Relaxed point defects in Ta48AuGe15 (P1)

Each is one defect in a periodic cell, named by the atoms that it adds and removes. Nearby atoms may have rearranged, and its site needn't be the most stable one. Unless it was free, the lattice is the bulk crystal's, which may come from another functional.

Ge in place of one Ta atom (AuGe16Ta47), relaxed in r2SCAN:
64
Lattice="0 0 10.4969 0 -10.2545 -5.2484 10.2545 0 5.2484" pbc="T T T"
Ta 2.757 -9.218 -2.779
Ge 0.462 -8.02 -2.384
Ta 5.515 -9.608 -1.227
Ge 2.866 -9.778 -0.184
Ge 2.267 -5.598 -0.201
Ta 1.043 -7.874 0.158
Ta 4.103 -7.501 0.158
Ta 3.448 -3.588 1.128
Ta 1.694 -1.568 1.147
Ta 0.39 -4.486 1.22
Ta 9.622 -9.913 1.395
Ta 5.773 -5.508 1.389
Ta 6.688 -8.535 1.493
Ta 8.72 -6.792 1.502
Ta 2.798 -9.246 2.447
Ta 2.384 -6.137 2.432
Ge 5.604 -2.853 2.441
Ge 0.547 -7.982 2.804
Ge 4.642 -7.384 2.811
Ta 7.871 -4.082 2.777
Ta 1.551 -3.449 3.772
Ta 3.576 -1.687 3.751
Ta 4.494 -4.729 3.857
Ta 0.636 -0.393 3.856
Ta 5.518 -9.608 4.022
Ta 9.879 -5.757 3.991
Ta 8.555 -8.711 4.125
Ta 6.818 -6.68 4.103
Ge 2.851 -9.789 5.083
Ge 2.257 -5.624 5.072
Ta 6.169 -2.74 5.081
Ta 9.219 -2.381 5.098
Ta 4.096 -7.518 5.437
Ge 7.995 -4.662 5.421
Ge 7.396 -0.46 5.436
Au 0.926 -7.88 5.476
Ta 3.437 -3.578 6.379
Ta 1.689 -1.535 6.395
Ta 0.379 -4.438 6.476
Ta 4.753 -0.634 6.482
Ta 5.774 -5.532 6.629
Ta 9.629 -9.856 6.65
Ta 6.684 -8.547 6.738
Ta 8.754 -6.823 6.74
Ta 2.354 -6.179 7.712
Ge 5.605 -2.868 7.682
Ge 9.775 -2.274 7.698
Ta 7.865 -4.094 8.022
Ge 4.653 -7.384 8.06
Ta 7.507 -1.035 8.052
Ta 1.552 -3.42 9.001
Ta 3.605 -1.696 9.018
Ta 4.497 -4.747 9.094
Ta 0.641 -0.388 9.123
Ta 9.885 -5.722 9.225
Ta 8.594 -8.705 9.355
Ta 6.84 -6.696 9.359
Ta 6.161 -2.737 10.328
Ta 9.218 -2.367 10.332
Ge 7.993 -4.647 10.664
Ge 7.395 -0.471 10.693
Ta 4.751 -0.631 11.731
Ge 9.77 -2.249 12.949
Ta 7.504 -1.018 13.295

Ge in place of one Au atom (Ge16Ta48), relaxed in r2SCAN:
64
Lattice="0 0 10.4969 0 -10.2545 -5.2484 10.2545 0 5.2484" pbc="T T T"
Ta 2.746 -9.222 -2.785
Ge 0.476 -7.988 -2.45
Ta 5.512 -9.62 -1.236
Ge 2.86 -9.78 -0.179
Ge 2.269 -5.603 -0.179
Ta 1.035 -7.874 0.155
Ta 4.094 -7.51 0.155
Ta 3.438 -3.579 1.135
Ta 1.691 -1.549 1.136
Ta 0.384 -4.492 1.231
Ta 9.62 -9.872 1.388
Ta 5.763 -5.512 1.388
Ta 6.676 -8.566 1.483
Ta 8.707 -6.818 1.484
Ge 5.603 -2.86 2.445
Ta 2.746 -9.221 2.464
Ta 2.382 -6.162 2.464
Ge 0.476 -7.987 2.799
Ge 4.653 -7.396 2.798
Ta 7.874 -4.094 2.779
Ta 1.55 -3.438 3.76
Ta 3.58 -1.69 3.76
Ta 4.493 -4.745 3.855
Ta 0.637 -0.384 3.855
Ta 5.512 -9.62 4.013
Ta 9.872 -5.764 4.012
Ta 8.566 -8.707 4.108
Ta 6.818 -6.677 4.108
Ge 2.86 -9.781 5.069
Ge 2.269 -5.603 5.07
Ta 6.162 -2.747 5.088
Ta 9.221 -2.383 5.088
Ta 1.035 -7.874 5.404
Ta 4.094 -7.51 5.403
Ge 7.987 -4.654 5.422
Ge 7.396 -0.476 5.423
Ta 3.439 -3.58 6.384
Ta 1.691 -1.549 6.384
Ta 0.384 -4.493 6.479
Ta 4.745 -0.637 6.479
Ta 9.62 -9.872 6.637
Ta 5.764 -5.511 6.637
Ta 6.677 -8.566 6.732
Ta 8.708 -6.818 6.732
Ta 2.383 -6.162 7.712
Ge 5.603 -2.86 7.693
Ge 9.781 -2.269 7.694
Ge 4.653 -7.396 8.046
Ta 7.874 -4.094 8.028
Ta 7.51 -1.035 8.028
Ta 1.55 -3.439 9.008
Ta 3.58 -1.691 9.008
Ta 4.493 -4.745 9.103
Ta 0.636 -0.384 9.104
Ta 9.872 -5.764 9.261
Ta 8.565 -8.707 9.356
Ta 6.818 -6.677 9.356
Ta 6.162 -2.746 10.337
Ta 9.221 -2.383 10.337
Ge 7.987 -4.653 10.671
Ge 7.396 -0.476 10.671
Ta 4.745 -0.636 11.728
Ge 9.781 -2.269 12.942
Ta 7.51 -1.035 13.276

One Ta vacancy (AuGe15Ta47), relaxed in r2SCAN:
63
Lattice="0 0 10.4969 0 -10.2545 -5.2484 10.2545 0 5.2484" pbc="T T T"
Ta 2.925 -9.258 -2.839
Au 0.637 -8.023 -2.232
Ta 5.504 -9.612 -1.226
Ge 2.761 -9.692 -0.167
Ge 2.146 -5.763 -0.191
Ta 4.097 -7.493 0.219
Ta 3.411 -3.598 1.104
Ta 0.378 -4.44 1.216
Ta 1.678 -1.514 1.154
Ta 9.583 -9.871 1.419
Ta 5.774 -5.528 1.39
Ta 6.661 -8.558 1.508
Ta 8.732 -6.82 1.536
Ta 2.372 -6.157 2.435
Ge 5.581 -2.867 2.443
Ta 2.788 -9.212 2.456
Ge 0.504 -7.988 2.749
Ge 4.653 -7.368 2.841
Ta 7.866 -4.069 2.773
Ta 1.55 -3.42 3.748
Ta 3.587 -1.664 3.789
Ta 0.647 -0.448 3.842
Ta 4.497 -4.744 3.857
Ta 5.5 -9.617 4.02
Ta 9.851 -5.734 3.977
Ta 8.525 -8.736 4.096
Ta 6.839 -6.675 4.122
Ge 2.865 -9.789 5.048
Ge 2.247 -5.6 5.032
Ta 6.149 -2.735 5.081
Ta 9.211 -2.354 5.052
Ta 4.092 -7.502 5.447
Ge 7.992 -4.629 5.427
Ge 7.381 -0.461 5.427
Ta 1.043 -7.891 5.45
Ta 3.441 -3.581 6.376
Ta 1.71 -1.528 6.372
Ta 0.389 -4.492 6.481
Ta 4.728 -0.64 6.463
Ta 9.652 -9.854 6.577
Ta 5.783 -5.503 6.648
Ta 6.671 -8.546 6.749
Ta 8.715 -6.799 6.742
Ta 2.448 -6.084 7.648
Ge 5.602 -2.862 7.694
Ge 9.748 -2.272 7.683
Ta 7.864 -4.1 8.047
Ta 7.498 -1.019 8.035
Ge 4.669 -7.353 8.098
Ta 1.565 -3.472 9.031
Ta 3.575 -1.69 8.986
Ta 4.464 -4.725 9.125
Ta 0.632 -0.364 9.088
Ta 9.891 -5.778 9.252
Ta 8.604 -8.707 9.378
Ta 6.847 -6.685 9.369
Ta 6.163 -2.761 10.344
Ta 9.208 -2.394 10.344
Ge 8.002 -4.673 10.681
Ge 7.389 -0.475 10.689
Ta 4.76 -0.663 11.708
Ge 9.8 -2.254 12.929
Ta 7.518 -1.035 13.287

One Ge vacancy (AuGe14Ta48), relaxed in r2SCAN:
63
Lattice="0 0 10.4969 0 -10.2545 -5.2484 10.2545 0 5.2484" pbc="T T T"
Ta 2.887 -9.26 -2.838
Au 0.61 -7.984 -2.452
Ta 5.506 -9.595 -1.213
Ge 2.233 -5.66 -0.268
Ge 2.867 -9.751 -0.187
Ta 0.997 -7.886 0.243
Ta 4.106 -7.477 0.211
Ta 3.43 -3.646 1.127
Ta 0.385 -4.526 1.214
Ta 1.71 -1.573 1.154
Ta 9.644 -9.896 1.36
Ta 5.754 -5.518 1.427
Ta 6.685 -8.565 1.509
Ta 8.734 -6.82 1.455
Ta 2.744 -9.212 2.478
Ta 2.35 -6.145 2.48
Ge 5.571 -2.907 2.465
Ge 0.455 -7.986 2.83
Ge 4.637 -7.386 2.847
Ta 7.878 -4.089 2.797
Ta 3.558 -1.715 3.776
Ta 4.432 -4.773 3.936
Ta 1.623 -3.632 3.874
Ta 0.66 -0.418 3.853
Ta 5.494 -9.641 4.002
Ta 9.848 -5.753 3.99
Ta 8.571 -8.727 4.101
Ta 6.834 -6.682 4.115
Ge 2.808 -9.783 5.066
Ta 6.168 -2.741 5.09
Ta 9.227 -2.391 5.122
Ta 1.139 -7.612 5.319
Ta 4.079 -7.541 5.434
Ge 7.982 -4.649 5.439
Ge 7.396 -0.47 5.431
Ta 0.4 -4.47 6.418
Ta 3.413 -3.553 6.373
Ta 1.668 -1.496 6.395
Ta 4.742 -0.623 6.487
Ta 5.753 -5.494 6.626
Ta 9.591 -9.869 6.656
Ta 6.633 -8.562 6.738
Ta 8.697 -6.818 6.721
Ta 2.471 -6.024 7.407
Ge 5.592 -2.846 7.696
Ge 9.839 -2.335 7.74
Ta 7.552 -1.04 8.029
Ge 4.638 -7.345 8.078
Ta 7.85 -4.078 8.05
Ta 1.537 -3.45 8.99
Ta 3.557 -1.694 9.006
Ta 4.478 -4.746 9.093
Ta 0.602 -0.376 9.133
Ta 9.822 -5.725 9.229
Ta 8.575 -8.681 9.405
Ta 6.804 -6.66 9.367
Ta 6.143 -2.757 10.339
Ta 9.208 -2.376 10.341
Ge 7.963 -4.646 10.693
Ge 7.379 -0.475 10.676
Ta 4.73 -0.684 11.712
Ge 9.767 -2.266 12.954
Ta 7.471 -1.042 13.287

One Au vacancy (Ge15Ta48), relaxed in r2SCAN:
63
Lattice="0 0 10.4969 0 -10.2545 -5.2484 10.2545 0 5.2484" pbc="T T T"
Ta 2.48 -9.118 -2.713
Ta 5.508 -9.639 -1.25
Ge 2.851 -9.78 -0.181
Ge 2.254 -5.62 -0.21
Ta 1.001 -7.902 0.121
Ta 4.086 -7.5 0.147
Ta 3.433 -3.575 1.129
Ta 0.387 -4.499 1.206
Ta 1.685 -1.533 1.171
Ta 9.633 -9.832 1.449
Ta 5.755 -5.506 1.387
Ta 6.66 -8.576 1.475
Ta 8.745 -6.858 1.501
Ta 2.376 -6.155 2.441
Ge 5.596 -2.839 2.443
Ta 2.763 -9.237 2.459
Ge 0.51 -7.995 2.836
Ge 4.651 -7.39 2.802
Ta 7.864 -4.088 2.779
Ta 3.561 -1.668 3.738
Ta 1.549 -3.447 3.757
Ta 4.491 -4.74 3.85
Ta 0.607 -0.443 3.896
Ta 5.508 -9.614 4.021
Ta 8.747 -8.641 4.011
Ta 9.889 -5.807 3.956
Ta 6.847 -6.697 4.095
Ge 2.83 -9.752 5.107
Ge 2.261 -5.609 5.056
Ta 6.165 -2.754 5.09
Ta 9.224 -2.384 5.084
Ta 4.1 -7.5 5.416
Ge 8.009 -4.67 5.411
Ge 7.415 -0.474 5.417
Ta 0.99 -7.832 5.55
Ta 3.431 -3.597 6.394
Ta 1.694 -1.555 6.4
Ta 0.379 -4.511 6.488
Ta 4.744 -0.645 6.472
Ta 5.774 -5.534 6.641
Ta 9.647 -9.869 6.653
Ta 6.701 -8.543 6.733
Ta 8.744 -6.814 6.738
Ta 2.381 -6.197 7.691
Ge 5.595 -2.86 7.703
Ge 9.769 -2.295 7.69
Ge 4.635 -7.443 8.043
Ta 7.86 -4.108 8.032
Ta 7.51 -1.035 8.025
Ta 1.556 -3.428 9.009
Ta 3.583 -1.67 9.036
Ta 4.492 -4.752 9.109
Ta 0.628 -0.385 9.126
Ta 6.812 -6.69 9.348
Ta 9.883 -5.759 9.262
Ta 8.572 -8.707 9.362
Ta 6.176 -2.717 10.347
Ta 9.203 -2.4 10.336
Ge 7.443 -0.417 10.633
Ge 7.986 -4.678 10.68
Ta 4.734 -0.581 11.761
Ge 9.784 -2.276 12.941
Ta 7.521 -1.021 13.245
